Relaxed structures: Ra2TeF2

Films of Ra2TeF2 with (100) faces were cut to different thicknesses. Each has the bulk's composition, and bare surfaces. Indices refer to the conventional cell of the ordered crystal (I4/mmm). The in-plane lattice was held at the bulk's, and all atoms relaxed.

The (100) surface of Ra2TeF2 (I4/mmm), 4.4 Å film, relaxed in r2SCAN:
10
Lattice="14.4059 0 0 0 4.5064 0 0 0 15.2163" pbc="T T F"
Te 0 0 5.625
Ra 2.557 2.253 6.115
Ra 11.849 2.253 6.115
F 3.924 0 6.575
F 10.482 0 6.575
F 3.279 2.253 8.641
F 11.127 2.253 8.641
Ra 4.646 0 9.101
Ra 9.76 0 9.101
Te 7.203 2.253 9.591

The (100) surface of Ra2TeF2 (I4/mmm), 4.4 Å film, relaxed in PBEsol:
10
Lattice="14.2587 0 0 0 4.435 0 0 0 15.2163" pbc="T T F"
Te 0 0 5.608
Ra 2.52 2.217 6.137
Ra 11.738 2.217 6.137
F 3.899 0 6.576
F 10.36 0 6.576
F 3.231 2.217 8.64
F 11.028 2.217 8.64
Ra 4.609 0 9.079
Ra 9.65 0 9.079
Te 7.129 2.217 9.608

The (100) surface of Ra2TeF2 (I4/mmm), 4.4 Å film, relaxed in r2SCAN+D3(BJ)-ATM:
10
Lattice="14.3392 0 0 0 4.4893 0 0 0 15.2163" pbc="T T F"
Te 0 0 5.622
Ra 2.559 2.245 6.105
Ra 11.78 2.245 6.105
F 3.926 0 6.578
F 10.414 0 6.578
F 3.244 2.245 8.638
F 11.095 2.245 8.638
Ra 4.611 0 9.111
Ra 9.729 0 9.111
Te 7.17 2.245 9.594

The (100) surface of Ra2TeF2 (I4/mmm), 6.6 Å film, relaxed in r2SCAN:
15
Lattice="14.4059 0 0 0 4.5064 0 0 0 17.4326" pbc="T T F"
F 3.381 0 6.509
F 11.025 0 6.509
Ra 2.246 2.253 6.5
Ra 12.16 2.253 6.5
Te 7.203 2.253 6.84
Te 0 0 8.716
Ra 5.203 0 8.716
Ra 9.202 0 8.716
F 3.476 2.253 8.716
F 10.93 2.253 8.716
Te 7.203 2.253 10.593
F 3.381 0 10.924
F 11.025 0 10.924
Ra 2.246 2.253 10.933
Ra 12.16 2.253 10.933

The (100) surface of Ra2TeF2 (I4/mmm), 6.6 Å film, relaxed in PBEsol:
15
Lattice="14.2587 0 0 0 4.435 0 0 0 17.4326" pbc="T T F"
F 3.33 0 6.477
F 10.929 0 6.477
Ra 2.127 2.217 6.495
Ra 12.132 2.217 6.495
Te 7.129 2.217 7.076
Te 0 0 8.716
Ra 5.012 0 8.716
Ra 9.247 0 8.716
F 3.356 2.217 8.716
F 10.903 2.217 8.716
Te 7.129 2.217 10.356
Ra 2.127 2.217 10.938
Ra 12.132 2.217 10.938
F 3.33 0 10.956
F 10.929 0 10.956

The (100) surface of Ra2TeF2 (I4/mmm), 6.6 Å film, relaxed in r2SCAN+D3(BJ)-ATM:
15
Lattice="14.3392 0 0 0 4.4893 0 0 0 17.4326" pbc="T T F"
F 3.376 0 6.503
F 10.964 0 6.503
Ra 2.236 2.245 6.497
Ra 12.104 2.245 6.497
Te 7.17 2.245 6.83
Te 0 0 8.716
Ra 5.182 0 8.716
Ra 9.157 0 8.716
F 3.454 2.245 8.716
F 10.885 2.245 8.716
Te 7.17 2.245 10.603
F 3.376 0 10.929
F 10.964 0 10.929
Ra 2.236 2.245 10.936
Ra 12.104 2.245 10.936

The (100) surface of Ra2TeF2 (I4/mmm), 8.9 Å film, relaxed in r2SCAN:
20
Lattice="14.4059 0 0 0 4.5064 0 0 0 19.6489" pbc="T T F"
Ra 2.444 2.253 6.432
Ra 11.962 2.253 6.432
F 3.631 0 6.526
F 10.775 0 6.526
Te 7.203 2.253 6.957
Te 0 0 7.843
Ra 5.218 0 8.711
Ra 9.187 0 8.711
F 3.577 2.253 8.705
F 10.829 2.253 8.705
F 3.626 0 10.944
F 10.78 0 10.944
Ra 1.984 2.253 10.938
Ra 12.421 2.253 10.938
Te 7.203 2.253 11.806
Te 0 0 12.692
F 3.572 2.253 13.123
F 10.834 2.253 13.123
Ra 4.759 0 13.217
Ra 9.647 0 13.217

The (100) surface of Ra2TeF2 (I4/mmm), 8.9 Å film, relaxed in PBEsol:
20
Lattice="14.2587 0 0 0 4.435 0 0 0 19.6489" pbc="T T F"
F 3.567 0 6.54
F 10.692 0 6.54
Ra 2.363 2.217 6.498
Ra 11.896 2.217 6.498
Te 7.129 2.217 6.979
Te 0 0 7.986
Ra 5.169 0 8.708
Ra 9.09 0 8.708
F 3.527 2.217 8.713
F 10.732 2.217 8.713
F 3.603 0 10.936
F 10.656 0 10.936
Ra 1.961 2.217 10.941
Ra 12.298 2.217 10.941
Te 7.129 2.217 11.663
Te 0 0 12.67
F 3.563 2.217 13.109
F 10.696 2.217 13.109
Ra 4.767 0 13.151
Ra 9.492 0 13.151

The (100) surface of Ra2TeF2 (I4/mmm), 8.9 Å film, relaxed in r2SCAN+D3(BJ)-ATM:
20
Lattice="14.3392 0 0 0 4.4893 0 0 0 19.6489" pbc="T T F"
Ra 2.427 2.245 6.443
Ra 11.912 2.245 6.443
F 3.616 0 6.529
F 10.724 0 6.529
Te 7.17 2.245 6.94
Te 0 0 7.901
Ra 5.202 0 8.716
Ra 9.137 0 8.716
F 3.563 2.245 8.707
F 10.777 2.245 8.707
F 3.607 0 10.942
F 10.732 0 10.942
Ra 1.967 2.245 10.933
Ra 12.372 2.245 10.933
Te 7.17 2.245 11.748
Te 0 0 12.709
F 3.554 2.245 13.12
F 10.785 2.245 13.12
Ra 4.743 0 13.206
Ra 9.597 0 13.206
